Relaxed structures from a DFT study of ZrCp(NMe2)3 adsorbed on β-Si3N4(0001) with 6.0 F and 6.0 NH per nm²

They can include metastable forms and reference structures, such as a clean host or a free molecule. Learned potentials proposed many of the starting structures, and made any amorphous part.

A slab (C11F9H50N63Si45Zr), relaxed in r2SCAN+rVV10 with the first 60 atoms held:
179
Lattice="13.1581 0 0 -6.5791 11.3953 0 0 0 32" pbc="T T F"
H 10.907 0.976 5
H 6.859 1.361 5
H 1.971 1.461 5
H 4.328 4.775 5
H 0.28 5.159 5
H 8.55 5.26 5
H -2.251 8.573 5
H 6.859 8.957 5
H 1.971 9.058 5
H 4.546 1.866 5.36
H -0.657 2.727 5.36
H 9.268 3.005 5.359
H -2.033 5.664 5.36
H 5.922 6.525 5.36
H 2.689 6.803 5.359
H 4.546 9.463 5.36
H -0.657 10.323 5.36
H -3.89 10.602 5.359
N 8.772 0 6.197
Si 10.487 0.212 6.197
Si 7.731 1.379 6.197
Si 1.52 2.207 6.197
N -0.203 2.392 6.197
N 4.609 2.426 6.197
N 8.752 2.779 6.197
N 2.193 3.798 6.197
Si 3.908 4.011 6.197
Si 1.152 5.177 6.197
Si 8.099 6.006 6.197
N -1.97 6.225 6.197
N 6.376 6.191 6.197
N 2.173 6.577 6.197
N -4.386 7.597 6.197
Si -2.672 7.809 6.197
Si 7.731 8.975 6.197
Si 1.52 9.804 6.197
N -0.203 9.989 6.197
N 4.609 10.023 6.197
N -4.406 10.375 6.197
N 4.386 0 7.649
N 10.985 1.02 7.649
N 1.97 1.372 7.649
N 6.782 1.406 7.649
Si 5.059 1.591 7.649
Si -1.152 2.42 7.649
Si 9.251 3.586 7.649
N -2.193 3.799 7.649
N 4.406 4.818 7.649
N 0.203 5.205 7.649
N 8.549 5.171 7.649
Si -1.52 5.389 7.649
Si 5.427 6.218 7.649
Si 2.672 7.384 7.649
N 4.386 7.597 7.649
N -2.173 8.617 7.649
N 1.97 8.969 7.649
N 6.782 9.003 7.649
Si 5.059 9.188 7.649
Si -1.152 10.017 7.649
Si -3.908 11.183 7.649
N 8.772 -0.001 9.105
Si 10.488 0.201 9.093
Si 7.738 1.384 9.092
Si 1.51 2.211 9.092
N -0.219 2.387 9.104
N 4.622 2.416 9.106
N 8.754 2.793 9.103
N 2.193 3.798 9.104
Si 3.91 4.001 9.094
Si 1.16 5.184 9.092
Si 8.089 6.011 9.09
N -1.957 6.215 9.103
N 6.36 6.185 9.105
N 2.177 6.592 9.104
N -4.385 7.598 9.103
Si -2.669 7.8 9.092
Si 7.739 8.983 9.093
Si 1.509 9.807 9.092
N -0.218 9.984 9.103
N 4.621 10.012 9.105
N -4.402 10.392 9.105
N 10.948 1.028 10.537
N 1.993 1.399 10.537
N 6.794 1.369 10.535
N 4.37 4.827 10.539
N 0.213 5.168 10.536
N 8.575 5.199 10.531
N -2.204 8.625 10.536
N 1.993 8.992 10.536
N 6.794 8.97 10.537
Si 5.078 1.59 10.574
Si -1.166 2.409 10.568
Si 9.24 3.603 10.568
Si -1.503 5.386 10.569
Si 5.42 6.202 10.575
Si 2.666 7.398 10.572
Si 5.078 9.185 10.572
Si -1.161 10.005 10.571
Si -3.913 11.2 10.572
N 4.388 0.001 10.673
N 10.961 3.799 10.67
N 4.388 7.595 10.678
N -0.148 2.361 11.941
N 8.679 2.746 11.943
N 6.445 6.143 11.95
N -1.967 6.297 11.943
N 2.108 6.538 11.945
N -0.14 9.956 11.948
N 4.615 10.096 11.947
N -4.466 10.344 11.947
Si 10.467 0.228 11.982
Si 7.727 1.347 11.979
Si 1.537 2.216 11.98
N 4.621 2.503 11.951
Si 3.885 4.026 11.985
Si 1.147 5.145 11.982
Si 8.134 6.022 11.975
Si -2.69 7.827 11.98
Si 7.73 8.953 11.982
Si 1.547 9.815 11.978
N 2.193 3.794 12.136
N -4.383 7.603 12.127
N 2.197 11.394 12.137
H 4.672 1.989 12.824
H -0.613 2.597 12.809
H 9.123 3.029 12.809
H -1.952 5.771 12.807
H 5.982 6.394 12.815
H 2.55 6.82 12.812
H 4.638 9.572 12.813
H -0.602 10.267 12.796
H -4.019 10.625 12.812
F 6.762 1.305 13.247
F 8.671 5.212 13.239
F 2.054 8.99 13.246
F 10.924 1.067 13.261
F 2.004 1.386 13.255
F 4.341 4.874 13.258
F 0.188 5.124 13.255
F -2.227 8.655 13.259
F 6.771 8.924 13.255
H 4.315 0.133 13.884
H 6.873 3.783 14.223
H 9.354 3.059 14.763
H 3.58 2.462 14.942
C -2.206 11.223 14.947
H -1.504 10.392 15.007
H 0.672 10.009 15.077
H -3.203 10.83 15.207
C 6.759 3.8 15.315
H 9.338 0.216 15.544
H 5.705 3.595 15.53
H 6.965 4.827 15.656
N 4.763 0.909 15.813
C 9.017 3.163 15.808
C 3.714 1.913 15.888
N 7.625 2.84 15.979
C 0.947 10.422 16.035
H 2.741 1.455 16.121
H 9.222 4.204 16.096
C 2.06 11.25 16.285
H 9.647 2.513 16.415
H 3.936 2.646 16.667
Zr 6.554 1.3 16.827
C 0.272 10.205 17.261
H -0.624 9.618 17.397
C 8.657 0.153 17.668
H 9.376 0.779 18.177
C 0.976 10.898 18.274
N 5.831 2.278 18.492
H 7.069 3.962 18.508
H 4.461 0.712 18.793
C 6.332 3.468 19.142
C 4.834 1.608 19.3
H 5.519 4.182 19.346
H 0.714 10.934 19.32
H 3.967 2.26 19.489
H 6.807 3.241 20.11
H 5.229 1.302 20.281

A slab (C11F9H50N63Si45Zr), relaxed in r2SCAN+rVV10 with the first 60 atoms held:
179
Lattice="13.1581 0 0 -6.5791 11.3953 0 0 0 32" pbc="T T F"
H 10.907 0.976 5
H 6.859 1.361 5
H 1.971 1.461 5
H 4.328 4.775 5
H 0.28 5.159 5
H 8.55 5.26 5
H -2.251 8.573 5
H 6.859 8.957 5
H 1.971 9.058 5
H 4.546 1.866 5.36
H -0.657 2.727 5.36
H 9.268 3.005 5.359
H -2.033 5.664 5.36
H 5.922 6.525 5.36
H 2.689 6.803 5.359
H 4.546 9.463 5.36
H -0.657 10.323 5.36
H -3.89 10.602 5.359
N 8.772 0 6.197
Si 10.487 0.212 6.197
Si 7.731 1.379 6.197
Si 1.52 2.207 6.197
N -0.203 2.392 6.197
N 4.609 2.426 6.197
N 8.752 2.779 6.197
N 2.193 3.798 6.197
Si 3.908 4.011 6.197
Si 1.152 5.177 6.197
Si 8.099 6.006 6.197
N -1.97 6.225 6.197
N 6.376 6.191 6.197
N 2.173 6.577 6.197
N -4.386 7.597 6.197
Si -2.672 7.809 6.197
Si 7.731 8.975 6.197
Si 1.52 9.804 6.197
N -0.203 9.989 6.197
N 4.609 10.023 6.197
N -4.406 10.375 6.197
N 4.386 0 7.649
N 10.985 1.02 7.649
N 1.97 1.372 7.649
N 6.782 1.406 7.649
Si 5.059 1.591 7.649
Si -1.152 2.42 7.649
Si 9.251 3.586 7.649
N -2.193 3.799 7.649
N 4.406 4.818 7.649
N 0.203 5.205 7.649
N 8.549 5.171 7.649
Si -1.52 5.389 7.649
Si 5.427 6.218 7.649
Si 2.672 7.384 7.649
N 4.386 7.597 7.649
N -2.173 8.617 7.649
N 1.97 8.969 7.649
N 6.782 9.003 7.649
Si 5.059 9.188 7.649
Si -1.152 10.017 7.649
Si -3.908 11.183 7.649
Si 10.489 0.202 9.093
Si 7.739 1.384 9.089
Si 1.509 2.21 9.093
N -0.219 2.386 9.104
N 4.621 2.416 9.104
N 8.755 2.793 9.103
N 2.193 3.798 9.105
Si 3.909 4.001 9.093
Si 1.159 5.184 9.093
Si 8.089 6.011 9.092
N -1.957 6.215 9.104
N 6.36 6.185 9.105
N 2.177 6.592 9.104
N -4.386 7.598 9.104
Si -2.669 7.799 9.093
Si 7.739 8.983 9.093
Si 1.509 9.807 9.092
N -0.219 9.983 9.104
N 4.622 10.013 9.106
N -4.403 10.392 9.105
N 2.194 11.394 9.104
N 10.947 1.029 10.538
N 1.992 1.398 10.537
N 6.793 1.367 10.53
N 4.37 4.827 10.538
N 0.214 5.169 10.537
N 8.573 5.198 10.535
N -2.206 8.624 10.537
N 1.992 8.994 10.537
N 6.794 8.97 10.538
Si 5.078 1.588 10.569
Si -1.166 2.408 10.569
Si 9.241 3.603 10.569
Si -1.503 5.387 10.57
Si 5.417 6.204 10.572
Si 2.665 7.399 10.571
Si 5.078 9.186 10.573
Si -1.162 10.004 10.57
Si -3.914 11.199 10.572
N 4.386 0.001 10.672
N 10.962 3.799 10.67
N 4.387 7.597 10.675
N -0.146 2.358 11.944
N 4.617 2.5 11.944
N 8.678 2.747 11.943
N 6.439 6.149 11.947
N -1.968 6.296 11.945
N 2.111 6.537 11.944
N -0.143 9.957 11.945
N 4.614 10.098 11.948
N -4.466 10.341 11.948
Si 10.465 0.23 11.983
Si 7.727 1.347 11.974
Si 1.54 2.216 11.982
Si 3.885 4.025 11.982
Si 1.148 5.146 11.982
Si 8.128 6.018 11.98
Si -2.691 7.825 11.982
Si 7.73 8.949 11.983
Si 1.542 9.815 11.981
N 2.193 3.794 12.137
N -4.385 7.598 12.133
N 2.195 11.393 12.136
H 4.64 1.973 12.81
H -0.612 2.603 12.809
H 9.072 3.074 12.817
H -1.951 5.77 12.81
H 5.977 6.403 12.812
H 2.55 6.823 12.811
H 4.646 9.577 12.816
H -0.602 10.249 12.802
H -4.011 10.616 12.811
F 6.759 1.317 13.237
F 8.634 5.197 13.248
F 2.035 8.982 13.249
F 10.923 1.073 13.259
F 2.021 1.39 13.256
F 4.349 4.861 13.26
F 0.19 5.126 13.256
F -2.23 8.661 13.257
F 6.769 8.924 13.255
H 4.502 0.144 13.923
H 6.666 3.489 14.664
H 9.016 2.173 14.815
H 3.834 2.409 14.883
H -1.149 10.445 14.966
C -1.933 11.206 14.969
H 2.946 10.083 15.209
H -2.871 10.713 15.271
C 8.481 2.633 15.633
C 7.247 3.314 15.558
H 9.901 0.331 15.739
N 4.989 0.901 15.845
C 3.959 1.915 15.861
H 0.811 9.038 15.916
C 2.853 10.793 16.042
H 2.979 1.492 16.126
N 1.471 10.994 16.406
H 4.187 2.696 16.592
C 0.845 9.732 16.77
Zr 6.776 1.151 16.866
C 6.884 3.69 16.872
H 3.432 10.376 16.882
C 8.894 2.611 16.99
H -0.186 9.884 17.111
H 5.99 4.226 17.156
H 9.794 2.151 17.372
H 1.383 9.231 17.589
C 7.907 3.262 17.755
H 4.135 0.907 18.602
N 6.21 0.727 18.812
H 7.915 3.397 18.826
H 8.218 0.477 19.377
C 4.887 0.798 19.386
C 7.223 0.547 19.828
H -1.932 11.28 19.953
H 4.78 1.644 20.085
H 0.479 11.017 20.401
H 7.243 1.377 20.554

A slab (C11F9H50N63Si45Zr), relaxed in r2SCAN+rVV10 with the first 60 atoms held:
179
Lattice="13.1581 0 0 -6.5791 11.3953 0 0 0 32" pbc="T T F"
H 10.907 0.976 5
H 6.859 1.361 5
H 1.971 1.461 5
H 4.328 4.775 5
H 0.28 5.159 5
H 8.55 5.26 5
H -2.251 8.573 5
H 6.859 8.957 5
H 1.971 9.058 5
H 4.546 1.866 5.36
H -0.657 2.727 5.36
H 9.268 3.005 5.359
H -2.033 5.664 5.36
H 5.922 6.525 5.36
H 2.689 6.803 5.359
H 4.546 9.463 5.36
H -0.657 10.323 5.36
H -3.89 10.602 5.359
N 8.772 0 6.197
Si 10.487 0.212 6.197
Si 7.731 1.379 6.197
Si 1.52 2.207 6.197
N -0.203 2.392 6.197
N 4.609 2.426 6.197
N 8.752 2.779 6.197
N 2.193 3.798 6.197
Si 3.908 4.011 6.197
Si 1.152 5.177 6.197
Si 8.099 6.006 6.197
N -1.97 6.225 6.197
N 6.376 6.191 6.197
N 2.173 6.577 6.197
N -4.386 7.597 6.197
Si -2.672 7.809 6.197
Si 7.731 8.975 6.197
Si 1.52 9.804 6.197
N -0.203 9.989 6.197
N 4.609 10.023 6.197
N -4.406 10.375 6.197
N 4.386 0 7.649
N 10.985 1.02 7.649
N 1.97 1.372 7.649
N 6.782 1.406 7.649
Si 5.059 1.591 7.649
Si -1.152 2.42 7.649
Si 9.251 3.586 7.649
N -2.193 3.799 7.649
N 4.406 4.818 7.649
N 0.203 5.205 7.649
N 8.549 5.171 7.649
Si -1.52 5.389 7.649
Si 5.427 6.218 7.649
Si 2.672 7.384 7.649
N 4.386 7.597 7.649
N -2.173 8.617 7.649
N 1.97 8.969 7.649
N 6.782 9.003 7.649
Si 5.059 9.188 7.649
Si -1.152 10.017 7.649
Si -3.908 11.183 7.649
N 8.771 -0.001 9.103
Si 10.487 0.202 9.091
Si 7.738 1.385 9.091
Si 1.511 2.211 9.092
N -0.217 2.387 9.104
N 4.621 2.416 9.104
N 8.755 2.793 9.103
N 2.193 3.798 9.104
Si 3.91 4 9.093
Si 1.16 5.184 9.092
Si 8.089 6.01 9.092
N -1.958 6.214 9.104
N 6.36 6.184 9.104
N 2.178 6.592 9.105
N -4.386 7.597 9.103
Si -2.669 7.799 9.093
Si 7.739 8.982 9.091
Si 1.508 9.807 9.093
N -0.22 9.983 9.105
N 4.621 10.013 9.105
N -4.404 10.392 9.106
N 10.948 1.029 10.533
N 1.996 1.399 10.536
N 6.791 1.371 10.533
N 4.37 4.828 10.537
N 0.214 5.168 10.535
N 8.575 5.196 10.535
N -2.21 8.625 10.537
N 1.993 8.994 10.537
N 6.793 8.966 10.533
Si 5.074 1.588 10.571
Si -1.162 2.405 10.569
Si 9.245 3.601 10.569
Si -1.503 5.386 10.57
Si 5.417 6.205 10.572
Si 2.665 7.4 10.572
Si 5.078 9.188 10.572
Si -1.163 10.003 10.573
Si -3.917 11.197 10.575
N 4.383 -0.001 10.675
N -2.192 3.797 10.671
N 4.387 7.598 10.676
N -0.142 2.345 11.945
N 4.609 2.5 11.945
N 8.687 2.743 11.941
N 6.439 6.147 11.945
N -1.966 6.297 11.944
N 2.107 6.543 11.946
N -0.144 9.951 11.948
N 4.62 10.104 11.948
Si 10.461 0.232 11.976
Si 7.73 1.348 11.973
Si 1.546 2.217 11.981
Si 3.883 4.028 11.981
Si 1.146 5.151 11.98
Si 8.127 6.013 11.981
Si -2.691 7.825 11.982
Si 7.727 8.941 11.977
Si 1.542 9.813 11.982
N -4.479 10.341 11.953
N 2.19 3.8 12.138
N -4.384 7.594 12.133
N 2.193 11.391 12.126
H 4.597 1.964 12.806
H -0.618 2.556 12.814
H 9.13 3.022 12.808
H -1.931 5.777 12.813
H 5.977 6.406 12.809
H 2.536 6.835 12.816
H 4.638 9.579 12.814
H -0.607 10.219 12.81
H -4.029 10.622 12.818
F 10.901 1.093 13.244
F 6.779 1.319 13.248
F 0.178 5.131 13.247
F 6.749 8.887 13.236
F 2.051 1.401 13.251
F 4.344 4.867 13.258
F 8.626 5.194 13.255
F -2.233 8.662 13.258
F 2.048 8.997 13.255
H 4.419 0.247 13.919
H 6.563 11.203 14.249
H 5.368 2.549 14.889
H 0.681 3.297 14.928
C -2.212 11.354 14.986
H -0.373 1.295 15.126
H -3.023 10.628 15.084
H -1.27 10.831 15.218
C 12.997 0.235 15.251
H 3.175 4.1 15.431
H -5.185 9.449 15.424
H 5.519 11.157 15.678
C 5.268 2.013 15.845
N 4.155 1.087 15.861
C 1.129 3.372 15.906
H 6.22 1.49 16.014
N 0.995 0.029 16.094
C 2.444 3.809 16.17
C -5.391 10.005 16.35
H 5.16 2.762 16.631
H 6.869 9.554 16.8
Zr 2.386 1.325 16.906
H -4.554 9.843 17.034
C 0.505 3.068 17.139
H -0.501 2.696 17.27
C 2.638 3.773 17.57
H 3.544 4.039 18.097
C 1.439 3.316 18.17
H 4.964 0.255 18.462
N 2.888 0.386 18.674
C 4.192 0.074 19.212
H 0.855 0.361 19.209
H 1.274 3.176 19.228
H -2.322 10.414 19.519
C 1.838 0.137 19.637
H -4.757 10.477 19.95
H 4.43 0.679 20.101
H 1.953 0.744 20.55

A slab (C11F9H50N63Si45Zr), relaxed in r2SCAN+rVV10 with the first 60 atoms held:
179
Lattice="13.1581 0 0 -6.5791 11.3953 0 0 0 32" pbc="T T F"
H 10.907 0.976 5
H 6.859 1.361 5
H 1.971 1.461 5
H 4.328 4.775 5
H 0.28 5.159 5
H 8.55 5.26 5
H -2.251 8.573 5
H 6.859 8.957 5
H 1.971 9.058 5
H 4.546 1.866 5.36
H -0.657 2.727 5.36
H 9.268 3.005 5.359
H -2.033 5.664 5.36
H 5.922 6.525 5.36
H 2.689 6.803 5.359
H 4.546 9.463 5.36
H -0.657 10.323 5.36
H -3.89 10.602 5.359
N 8.772 0 6.197
Si 10.487 0.212 6.197
Si 7.731 1.379 6.197
Si 1.52 2.207 6.197
N -0.203 2.392 6.197
N 4.609 2.426 6.197
N 8.752 2.779 6.197
N 2.193 3.798 6.197
Si 3.908 4.011 6.197
Si 1.152 5.177 6.197
Si 8.099 6.006 6.197
N -1.97 6.225 6.197
N 6.376 6.191 6.197
N 2.173 6.577 6.197
N -4.386 7.597 6.197
Si -2.672 7.809 6.197
Si 7.731 8.975 6.197
Si 1.52 9.804 6.197
N -0.203 9.989 6.197
N 4.609 10.023 6.197
N -4.406 10.375 6.197
N 4.386 0 7.649
N 10.985 1.02 7.649
N 1.97 1.372 7.649
N 6.782 1.406 7.649
Si 5.059 1.591 7.649
Si -1.152 2.42 7.649
Si 9.251 3.586 7.649
N -2.193 3.799 7.649
N 4.406 4.818 7.649
N 0.203 5.205 7.649
N 8.549 5.171 7.649
Si -1.52 5.389 7.649
Si 5.427 6.218 7.649
Si 2.672 7.384 7.649
N 4.386 7.597 7.649
N -2.173 8.617 7.649
N 1.97 8.969 7.649
N 6.782 9.003 7.649
Si 5.059 9.188 7.649
Si -1.152 10.017 7.649
Si -3.908 11.183 7.649
N 8.772 0.001 9.103
Si 10.489 0.203 9.091
Si 7.739 1.387 9.093
Si 1.509 2.211 9.093
N -0.219 2.387 9.104
N 4.62 2.415 9.105
N 8.756 2.795 9.105
N 2.192 3.798 9.105
Si 3.909 4 9.092
Si 1.159 5.183 9.092
Si 8.089 6.009 9.093
N -1.957 6.214 9.106
N 6.361 6.184 9.104
N 2.176 6.591 9.104
N -4.386 7.597 9.103
Si -2.67 7.798 9.091
Si 7.739 8.982 9.092
Si 1.51 9.809 9.091
N -0.218 9.984 9.105
N 4.62 10.013 9.103
N -4.404 10.392 9.104
N 10.951 1.03 10.534
N 1.996 1.399 10.537
N 6.793 1.375 10.537
N 4.369 4.827 10.536
N 0.214 5.17 10.537
N 8.575 5.198 10.537
N -2.211 8.626 10.532
N 1.997 8.996 10.533
N 6.791 8.968 10.535
Si 5.076 1.589 10.572
Si -1.161 2.409 10.572
Si 9.245 3.603 10.573
Si -1.503 5.392 10.576
Si 5.416 6.204 10.57
Si 2.664 7.4 10.569
Si 5.075 9.184 10.568
Si -1.161 10.001 10.572
Si -3.914 11.198 10.572
N -2.192 3.802 10.677
N 4.385 7.596 10.671
N -2.192 11.394 10.677
N -0.139 2.356 11.945
N 4.612 2.5 11.947
N 8.69 2.745 11.949
N 6.436 6.15 11.945
N 2.103 6.547 11.946
N -0.138 9.939 11.947
N 4.61 10.096 11.941
N -4.477 10.342 11.945
Si 10.462 0.228 11.975
Si 7.727 1.354 11.982
Si 1.547 2.22 11.981
Si 3.888 4.029 11.982
Si 1.147 5.149 11.981
Si 8.123 6.015 11.983
N -1.962 6.309 11.954
Si -2.701 7.833 11.976
Si 7.722 8.947 11.981
Si 1.55 9.816 11.976
N 8.77 0.002 12.126
N 2.195 3.801 12.138
N 8.768 7.596 12.132
H 4.65 1.983 12.816
H -0.596 2.637 12.806
H 9.153 3.014 12.81
H -1.943 5.781 12.82
H 5.969 6.38 12.813
H 2.527 6.851 12.813
H 4.635 9.574 12.808
H -0.603 10.181 12.814
H -4.022 10.613 12.809
F -2.264 8.714 13.233
F 2.073 9.004 13.245
F 10.916 1.061 13.252
F 6.768 1.325 13.255
F 2.046 1.402 13.259
F 4.353 4.874 13.25
F 0.186 5.121 13.251
F 8.622 5.2 13.259
F 6.764 8.924 13.255
H -1.984 3.597 13.942
H -0.207 7.694 14.207
H -0.388 1.672 14.851
H 2.505 5.56 14.936
C 10.97 3.762 15.017
H -2.466 4.813 15.129
H 1.235 7.42 15.184
C 0.178 7.672 15.235
H 10.082 3.158 15.265
H -2.48 7.229 15.338
H 2.085 2.964 15.39
H 0.097 8.697 15.632
C -0.759 2.012 15.829
N -1.064 3.426 15.859
C 2.361 5.11 15.905
H 11.507 1.409 16.053
C 2.152 3.735 16.144
N -0.543 6.73 16.061
C -1.909 7.179 16.278
H 0.001 1.765 16.572
H -1.932 8.189 16.716
Zr -0.039 4.902 16.887
H -2.437 6.507 16.958
C 2.365 5.782 17.151
H 2.49 6.844 17.3
C 2.019 3.555 17.54
H 1.843 2.618 18.05
C 2.154 4.82 18.163
H 11 3.115 18.469
N -1.105 4.912 18.655
C -1.973 3.898 19.206
H 2.093 5.013 19.224
H -0.215 6.748 19.164
H 10.213 4.322 19.503
C -0.858 5.978 19.602
H -1.795 6.471 19.905
H -1.542 3.428 20.106
H -0.37 5.616 20.522
